Relaxed structures from a DFT study of interstitial Li at the 30° Shockley partial in Ge (Fd-3m)

They can include metastable forms and reference structures, such as a clean host or a free molecule. Learned potentials proposed many of the starting structures, and made any amorphous part.

The defect in the perfect supercell (Ge576Li), relaxed in r2SCAN:
577
Lattice="20.8635 -19.6703 0 20.8635 19.6703 0 0 0 16.0607" pbc="T T T"
Ge 20.862 -17.21 0.002
Ge 23.179 -16.392 0.003
Ge 16.226 -13.931 0.002
Ge 23.176 -13.934 0.002
Ge 18.543 -13.112 0.003
Ge 25.494 -13.115 0.004
Ge 11.59 -10.653 0.002
Ge 18.541 -10.654 0.002
Ge 25.485 -10.657 0.005
Ge 13.907 -9.833 0.002
Ge 20.858 -9.834 0.003
Ge 27.799 -9.829 0.018
Ge 13.908 -7.376 0.002
Ge 20.859 -7.376 0.002
Ge 27.808 -7.372 0.003
Ge 9.273 -6.556 0.002
Ge 16.225 -6.556 0.002
Ge 23.176 -6.555 0.003
Ge 30.126 -6.55 0.015
Ge 9.273 -4.098 0.001
Ge 16.226 -4.098 0.002
Ge 23.178 -4.097 0.002
Ge 30.129 -4.091 0.003
Ge 37.095 -4.091 0.007
Ge 4.637 -3.277 0.002
Ge 11.59 -3.278 0.002
Ge 18.543 -3.278 0.003
Ge 25.495 -3.275 0.004
Ge 32.444 -3.264 0.018
Ge 4.636 -0.82 0.002
Ge 11.59 -0.82 0.002
Ge 18.545 -0.82 0.002
Ge 25.498 -0.818 0.002
Ge 32.453 -0.807 0.005
Ge 39.409 -0.816 0.003
Ge 0.001 0.002 0.003
Ge 6.953 -0.001 0.002
Ge 13.908 -0.002 0.002
Ge 20.862 0 0.002
Ge 27.815 0.003 0.003
Ge 34.772 0.006 0.005
Ge 6.951 2.457 0.002
Ge 13.91 2.456 0.003
Ge 20.865 2.458 0.002
Ge 27.818 2.461 0.002
Ge 34.772 2.464 0.003
Ge 9.27 3.274 0.003
Ge 16.227 3.274 0.002
Ge 23.182 3.279 0.002
Ge 30.135 3.282 0.003
Ge 37.09 3.282 0.003
Ge 9.267 5.732 0.007
Ge 16.234 5.732 0.002
Ge 23.184 5.736 0.002
Ge 30.136 5.739 0.002
Ge 11.589 6.542 0.001
Ge 18.551 6.554 0.002
Ge 25.501 6.558 0.002
Ge 32.453 6.559 0.002
Ge 11.579 9.001 0.021
Ge 18.554 9.011 0.002
Ge 25.503 9.015 0.001
Ge 20.87 9.837 0.001
Ge 27.819 9.837 0.002
Ge 13.92 12.31 0.02
Ge 20.869 12.294 0.003
Ge 27.819 12.294 0.001
Ge 16.242 13.121 0.001
Ge 23.186 13.115 0.002
Ge 23.183 15.573 0.002
Ge 18.551 16.396 0.003
Ge 13.948 9.809 0.07
Ge 19.703 -16.39 2.01
Ge 19.701 -13.932 2.01
Ge 26.653 -13.935 2.01
Ge 15.066 -13.111 2.01
Ge 22.018 -13.113 2.011
Ge 15.066 -10.653 2.009
Ge 22.015 -10.655 2.011
Ge 28.969 -10.659 2.014
Ge 10.431 -9.834 2.01
Ge 17.383 -9.833 2.01
Ge 24.331 -9.833 2.013
Ge 31.283 -9.828 2.022
Ge 10.431 -7.376 2.009
Ge 17.383 -7.376 2.009
Ge 24.334 -7.375 2.01
Ge 31.29 -7.372 2.016
Ge 12.749 -6.555 2.01
Ge 19.7 -6.556 2.01
Ge 26.651 -6.553 2.013
Ge 33.604 -6.549 2.021
Ge 5.796 -4.098 2.009
Ge 12.749 -4.098 2.009
Ge 19.702 -4.098 2.009
Ge 26.654 -4.095 2.011
Ge 33.616 -4.09 2.014
Ge 8.113 -3.278 2.01
Ge 15.066 -3.278 2.01
Ge 22.019 -3.277 2.011
Ge 28.971 -3.274 2.013
Ge 35.933 -3.272 2.013
Ge 1.159 -0.818 2.01
Ge 8.113 -0.82 2.009
Ge 15.068 -0.82 2.009
Ge 22.021 -0.819 2.009
Ge 28.975 -0.815 2.01
Ge 35.932 -0.814 2.011
Ge 3.477 0.001 2.01
Ge 10.43 -0.002 2.01
Ge 17.385 -0.001 2.01
Ge 24.338 0.001 2.01
Ge 31.291 0.007 2.013
Ge 38.25 0.004 2.011
Ge 3.475 2.458 2.01
Ge 10.43 2.456 2.01
Ge 17.388 2.457 2.009
Ge 24.341 2.459 2.009
Ge 31.294 2.464 2.01
Ge 38.249 2.462 2.01
Ge 5.792 3.277 2.01
Ge 12.748 3.274 2.01
Ge 19.705 3.277 2.01
Ge 26.658 3.28 2.01
Ge 33.612 3.282 2.011
Ge 12.747 5.733 2.014
Ge 19.709 5.735 2.01
Ge 26.66 5.738 2.009
Ge 33.613 5.74 2.01
Ge 15.07 6.536 2.013
Ge 8.107 6.554 2.013
Ge 22.026 6.557 2.01
Ge 28.977 6.559 2.01
Ge 22.027 9.015 2.009
Ge 28.978 9.016 2.009
Ge 17.408 9.841 2.013
Ge 24.344 9.836 2.009
Ge 17.392 12.299 2.014
Ge 24.343 12.294 2.009
Ge 19.711 13.117 2.01
Ge 26.66 13.115 2.009
Ge 19.708 15.575 2.01
Ge 22.025 16.394 2.01
Ge 15.104 8.992 2.065
Ge 20.862 -17.21 4.017
Ge 23.18 -16.391 4.018
Ge 16.225 -13.931 4.017
Ge 23.177 -13.933 4.017
Ge 18.543 -13.112 4.018
Ge 25.495 -13.114 4.019
Ge 11.59 -10.653 4.017
Ge 18.541 -10.654 4.017
Ge 25.493 -10.656 4.018
Ge 13.907 -9.833 4.018
Ge 20.858 -9.834 4.019
Ge 27.81 -9.833 4.021
Ge 13.907 -7.376 4.017
Ge 20.859 -7.376 4.017
Ge 27.812 -7.375 4.018
Ge 9.273 -6.556 4.017
Ge 16.225 -6.556 4.018
Ge 23.176 -6.555 4.018
Ge 30.128 -6.552 4.023
Ge 9.273 -4.098 4.016
Ge 16.226 -4.098 4.017
Ge 23.178 -4.097 4.018
Ge 30.133 -4.094 4.018
Ge 37.094 -4.093 4.019
Ge 4.637 -3.277 4.017
Ge 11.59 -3.278 4.017
Ge 18.543 -3.278 4.017
Ge 25.495 -3.276 4.019
Ge 32.45 -3.273 4.021
Ge 4.636 -0.82 4.017
Ge 11.59 -0.821 4.017
Ge 18.545 -0.821 4.016
Ge 25.498 -0.818 4.017
Ge 32.454 -0.814 4.017
Ge 39.41 -0.817 4.017
Ge 0 0.002 4.018
Ge 6.954 0 4.017
Ge 13.908 -0.001 4.017
Ge 20.862 0 4.018
Ge 27.815 0.003 4.019
Ge 34.772 0.005 4.019
Ge 6.952 2.457 4.017
Ge 13.909 2.457 4.017
Ge 20.865 2.458 4.016
Ge 27.818 2.461 4.017
Ge 34.772 2.462 4.017
Ge 9.27 3.276 4.018
Ge 16.228 3.272 4.018
Ge 23.182 3.279 4.017
Ge 30.134 3.282 4.019
Ge 37.09 3.281 4.018
Ge 9.269 5.734 4.019
Ge 16.234 5.729 4.023
Ge 23.184 5.736 4.016
Ge 30.136 5.739 4.017
Ge 11.586 6.554 4.02
Ge 18.549 6.555 4.018
Ge 25.501 6.558 4.017
Ge 32.453 6.559 4.018
Ge 11.588 9.011 4.021
Ge 18.557 9.013 4.022
Ge 25.503 9.015 4.016
Ge 13.901 9.842 4.032
Ge 20.872 9.837 4.018
Ge 27.819 9.837 4.017
Ge 13.913 12.3 4.021
Ge 20.868 12.295 4.018
Ge 27.819 12.294 4.016
Ge 16.23 13.119 4.02
Ge 23.185 13.116 4.017
Ge 23.183 15.573 4.017
Ge 18.548 16.396 4.018
Ge 19.703 -16.39 6.025
Ge 19.702 -13.932 6.025
Ge 26.655 -13.935 6.024
Ge 15.066 -13.111 6.025
Ge 22.019 -13.113 6.025
Ge 15.066 -10.654 6.024
Ge 22.018 -10.655 6.025
Ge 28.972 -10.657 6.025
Ge 10.431 -9.834 6.025
Ge 17.383 -9.834 6.025
Ge 24.335 -9.834 6.026
Ge 31.288 -9.833 6.025
Ge 10.431 -7.376 6.024
Ge 17.384 -7.376 6.024
Ge 24.335 -7.376 6.025
Ge 31.293 -7.375 6.025
Ge 12.749 -6.556 6.025
Ge 19.701 -6.555 6.026
Ge 26.652 -6.554 6.026
Ge 33.609 -6.551 6.026
Ge 5.796 -4.098 6.024
Ge 12.749 -4.098 6.024
Ge 19.702 -4.098 6.024
Ge 26.655 -4.096 6.025
Ge 33.614 -4.093 6.025
Ge 8.114 -3.278 6.025
Ge 15.066 -3.278 6.025
Ge 22.019 -3.277 6.026
Ge 28.972 -3.275 6.026
Ge 35.932 -3.273 6.025
Ge 1.16 -0.818 6.024
Ge 8.113 -0.82 6.024
Ge 15.068 -0.821 6.024
Ge 22.022 -0.819 6.024
Ge 28.976 -0.817 6.025
Ge 35.932 -0.815 6.025
Ge 3.477 0.001 6.025
Ge 10.43 -0.001 6.025
Ge 17.386 -0.003 6.025
Ge 24.339 0.001 6.026
Ge 31.293 0.003 6.026
Ge 38.25 0.004 6.025
Ge 3.475 2.459 6.024
Ge 10.43 2.457 6.024
Ge 17.389 2.454 6.024
Ge 24.341 2.459 6.024
Ge 31.295 2.461 6.025
Ge 38.249 2.461 6.025
Ge 5.793 3.278 6.025
Ge 12.748 3.275 6.025
Ge 19.705 3.277 6.025
Ge 26.658 3.28 6.025
Ge 33.612 3.281 6.025
Ge 12.75 5.733 6.024
Ge 19.709 5.735 6.024
Ge 26.66 5.738 6.024
Ge 33.612 5.739 6.025
Ge 8.108 6.556 6.025
Ge 15.067 6.554 6.025
Ge 22.026 6.557 6.025
Ge 28.977 6.559 6.025
Ge 15.075 9.012 6.024
Ge 22.03 9.014 6.024
Ge 28.978 9.016 6.024
Ge 17.391 9.838 6.025
Ge 24.346 9.836 6.024
Ge 17.392 12.296 6.024
Ge 24.343 12.294 6.024
Ge 19.709 13.117 6.025
Ge 26.66 13.115 6.025
Ge 19.707 15.575 6.024
Ge 22.025 16.394 6.025
Ge 20.862 -17.21 8.032
Ge 23.18 -16.391 8.033
Ge 16.226 -13.931 8.032
Ge 23.178 -13.933 8.032
Ge 18.543 -13.112 8.033
Ge 25.495 -13.113 8.032
Ge 11.59 -10.654 8.032
Ge 18.542 -10.654 8.032
Ge 25.494 -10.656 8.031
Ge 13.907 -9.834 8.033
Ge 20.858 -9.834 8.032
Ge 27.811 -9.833 8.031
Ge 13.908 -7.376 8.032
Ge 20.86 -7.376 8.032
Ge 27.812 -7.376 8.031
Ge 9.273 -6.556 8.032
Ge 16.225 -6.556 8.033
Ge 23.177 -6.555 8.033
Ge 30.128 -6.552 8.028
Ge 9.273 -4.098 8.031
Ge 16.226 -4.098 8.032
Ge 23.178 -4.097 8.032
Ge 30.134 -4.094 8.032
Ge 37.094 -4.093 8.03
Ge 4.638 -3.277 8.032
Ge 11.59 -3.279 8.032
Ge 18.543 -3.278 8.033
Ge 25.495 -3.276 8.033
Ge 32.451 -3.274 8.031
Ge 4.636 -0.819 8.032
Ge 11.59 -0.821 8.031
Ge 18.545 -0.821 8.032
Ge 25.498 -0.818 8.032
Ge 32.455 -0.816 8.032
Ge 39.41 -0.816 8.032
Ge 0.001 0.002 8.032
Ge 6.954 -0.001 8.032
Ge 13.908 -0.002 8.032
Ge 20.862 0 8.033
Ge 27.815 0.002 8.033
Ge 34.772 0.004 8.032
Ge 6.952 2.457 8.031
Ge 13.909 2.456 8.031
Ge 20.865 2.458 8.032
Ge 27.818 2.46 8.032
Ge 34.772 2.462 8.032
Ge 9.27 3.276 8.032
Ge 16.228 3.272 8.031
Ge 23.182 3.279 8.033
Ge 30.135 3.281 8.032
Ge 37.09 3.281 8.033
Ge 9.269 5.734 8.03
Ge 16.234 5.729 8.026
Ge 23.185 5.736 8.032
Ge 30.136 5.739 8.032
Ge 11.586 6.553 8.03
Ge 18.549 6.555 8.031
Ge 25.501 6.558 8.033
Ge 32.453 6.559 8.033
Ge 11.588 9.011 8.028
Ge 18.557 9.013 8.026
Ge 25.503 9.015 8.032
Ge 13.901 9.842 8.019
Ge 20.872 9.837 8.031
Ge 27.82 9.836 8.033
Ge 13.914 12.299 8.028
Ge 20.868 12.295 8.031
Ge 27.819 12.294 8.031
Ge 16.231 13.119 8.03
Ge 23.185 13.116 8.032
Ge 23.184 15.573 8.031
Ge 18.548 16.396 8.032
Ge 19.703 -16.39 10.04
Ge 19.702 -13.932 10.04
Ge 26.653 -13.935 10.039
Ge 15.067 -13.111 10.04
Ge 22.019 -13.113 10.04
Ge 15.066 -10.654 10.04
Ge 22.016 -10.655 10.039
Ge 28.97 -10.659 10.036
Ge 10.432 -9.834 10.04
Ge 17.384 -9.834 10.04
Ge 24.332 -9.833 10.037
Ge 31.285 -9.829 10.028
Ge 10.432 -7.376 10.039
Ge 17.384 -7.376 10.04
Ge 24.335 -7.375 10.04
Ge 31.29 -7.372 10.034
Ge 12.749 -6.556 10.04
Ge 19.701 -6.556 10.04
Ge 26.652 -6.553 10.038
Ge 33.605 -6.55 10.029
Ge 5.796 -4.098 10.039
Ge 12.749 -4.098 10.039
Ge 19.702 -4.098 10.04
Ge 26.654 -4.096 10.04
Ge 33.617 -4.091 10.036
Ge 8.114 -3.278 10.04
Ge 15.066 -3.279 10.04
Ge 22.019 -3.277 10.04
Ge 28.971 -3.274 10.038
Ge 35.934 -3.272 10.037
Ge 1.16 -0.818 10.039
Ge 8.113 -0.821 10.039
Ge 15.068 -0.821 10.039
Ge 22.022 -0.819 10.04
Ge 28.975 -0.816 10.04
Ge 35.933 -0.814 10.039
Ge 3.477 0.001 10.04
Ge 10.43 -0.002 10.04
Ge 17.385 -0.001 10.04
Ge 24.339 0.001 10.04
Ge 31.292 0.006 10.037
Ge 38.251 0.004 10.04
Ge 3.475 2.458 10.039
Ge 10.43 2.455 10.038
Ge 17.388 2.456 10.039
Ge 24.341 2.459 10.04
Ge 31.295 2.464 10.039
Ge 38.249 2.462 10.04
Ge 5.793 3.277 10.04
Ge 12.748 3.273 10.039
Ge 19.705 3.277 10.04
Ge 26.658 3.279 10.04
Ge 33.612 3.281 10.04
Ge 12.748 5.731 10.034
Ge 19.709 5.734 10.038
Ge 26.66 5.737 10.039
Ge 33.613 5.739 10.04
Ge 15.07 6.535 10.037
Ge 8.108 6.553 10.037
Ge 22.026 6.557 10.04
Ge 28.977 6.558 10.04
Ge 15.105 8.991 9.984
Ge 22.028 9.015 10.039
Ge 28.979 9.016 10.039
Ge 17.409 9.841 10.036
Ge 24.345 9.836 10.04
Ge 17.393 12.299 10.035
Ge 24.344 12.294 10.039
Ge 19.712 13.118 10.04
Ge 26.661 13.115 10.04
Ge 19.709 15.575 10.038
Ge 22.026 16.395 10.04
Ge 20.862 -17.21 12.047
Ge 23.179 -16.392 12.048
Ge 16.226 -13.931 12.047
Ge 23.177 -13.934 12.047
Ge 18.543 -13.112 12.048
Ge 25.494 -13.115 12.047
Ge 11.591 -10.654 12.047
Ge 18.542 -10.654 12.047
Ge 25.485 -10.657 12.045
Ge 13.908 -9.834 12.048
Ge 20.859 -9.834 12.048
Ge 27.799 -9.83 12.033
Ge 13.908 -7.376 12.047
Ge 20.86 -7.376 12.047
Ge 27.808 -7.372 12.048
Ge 9.273 -6.556 12.047
Ge 16.225 -6.556 12.048
Ge 23.177 -6.555 12.048
Ge 30.126 -6.55 12.036
Ge 9.273 -4.098 12.047
Ge 16.226 -4.098 12.047
Ge 23.178 -4.097 12.047
Ge 30.129 -4.091 12.048
Ge 37.095 -4.091 12.043
Ge 4.638 -3.277 12.047
Ge 11.59 -3.279 12.047
Ge 18.543 -3.278 12.048
Ge 25.495 -3.276 12.048
Ge 32.444 -3.264 12.033
Ge 4.636 -0.819 12.047
Ge 11.59 -0.821 12.047
Ge 18.545 -0.821 12.047
Ge 25.498 -0.818 12.047
Ge 32.452 -0.806 12.045
Ge 39.41 -0.816 12.047
Ge 0.001 0.002 12.047
Ge 6.954 -0.001 12.047
Ge 13.908 -0.002 12.047
Ge 20.862 0 12.048
Ge 27.815 0.003 12.048
Ge 34.773 0.006 12.046
Ge 6.952 2.457 12.046
Ge 13.91 2.455 12.046
Ge 20.865 2.458 12.047
Ge 27.818 2.46 12.047
Ge 34.772 2.463 12.047
Ge 9.27 3.274 12.047
Ge 16.227 3.274 12.048
Ge 23.182 3.279 12.048
Ge 30.135 3.281 12.048
Ge 37.09 3.282 12.048
Ge 9.267 5.732 12.043
Ge 16.234 5.732 12.047
Ge 23.185 5.736 12.047
Ge 30.136 5.739 12.047
Ge 11.589 6.541 12.048
Ge 18.551 6.554 12.047
Ge 25.501 6.558 12.047
Ge 32.454 6.559 12.048
Ge 11.58 9.001 12.029
Ge 18.555 9.011 12.046
Ge 25.503 9.015 12.047
Ge 13.948 9.808 11.979
Ge 20.871 9.837 12.048
Ge 27.82 9.836 12.047
Ge 13.921 12.31 12.03
Ge 20.869 12.295 12.046
Ge 27.82 12.294 12.047
Ge 16.242 13.12 12.048
Ge 23.186 13.116 12.047
Ge 23.184 15.573 12.046
Ge 18.551 16.396 12.047
Ge 19.704 -16.389 14.056
Ge 19.702 -13.932 14.055
Ge 26.647 -13.94 14.055
Ge 15.067 -13.111 14.056
Ge 22.019 -13.113 14.056
Ge 15.066 -10.654 14.055
Ge 22.017 -10.655 14.055
Ge 28.906 -10.678 14.056
Ge 31.214 -9.862 14.056
Ge 10.432 -9.834 14.055
Ge 17.383 -9.834 14.055
Ge 24.333 -9.833 14.056
Ge 10.432 -7.376 14.055
Ge 17.384 -7.376 14.055
Ge 24.334 -7.375 14.055
Ge 31.273 -7.36 14.055
Ge 12.749 -6.556 14.055
Ge 19.701 -6.556 14.056
Ge 26.65 -6.552 14.056
Ge 33.612 -6.47 14.056
Ge 5.796 -4.098 14.054
Ge 12.749 -4.098 14.055
Ge 19.702 -4.098 14.055
Ge 26.653 -4.095 14.056
Ge 33.614 -4.023 14.056
Ge 8.114 -3.278 14.055
Ge 15.066 -3.278 14.055
Ge 22.019 -3.277 14.056
Ge 28.97 -3.273 14.056
Ge 35.95 -3.263 14.056
Ge 1.159 -0.819 14.055
Ge 8.112 -0.821 14.055
Ge 15.068 -0.82 14.055
Ge 22.021 -0.819 14.055
Ge 28.975 -0.815 14.055
Ge 35.934 -0.806 14.056
Ge 3.476 0 14.055
Ge 10.43 -0.002 14.055
Ge 17.385 -0.002 14.055
Ge 24.339 0.001 14.056
Ge 31.292 0.005 14.056
Ge 38.254 0.007 14.055
Ge 3.473 2.457 14.055
Ge 10.429 2.456 14.054
Ge 17.389 2.456 14.054
Ge 24.341 2.459 14.055
Ge 31.295 2.463 14.055
Ge 38.25 2.464 14.055
Ge 5.791 3.273 14.055
Ge 12.748 3.269 14.055
Ge 19.706 3.276 14.055
Ge 26.658 3.28 14.055
Ge 33.612 3.282 14.056
Ge 12.749 5.727 14.054
Ge 19.71 5.734 14.054
Ge 26.66 5.738 14.055
Ge 33.613 5.739 14.055
Ge 8.106 6.537 14.055
Ge 15.066 6.542 14.056
Ge 22.026 6.557 14.055
Ge 28.977 6.558 14.055
Ge 15.09 9.002 14.054
Ge 22.028 9.014 14.054
Ge 28.978 9.016 14.055
Ge 17.402 9.842 14.055
Ge 24.345 9.836 14.055
Li 12.749 10.658 14.054
Ge 17.397 12.298 14.054
Ge 24.344 12.294 14.054
Ge 19.714 13.118 14.056
Ge 26.661 13.115 14.055
Ge 19.708 15.576 14.054
Ge 22.026 16.394 14.055
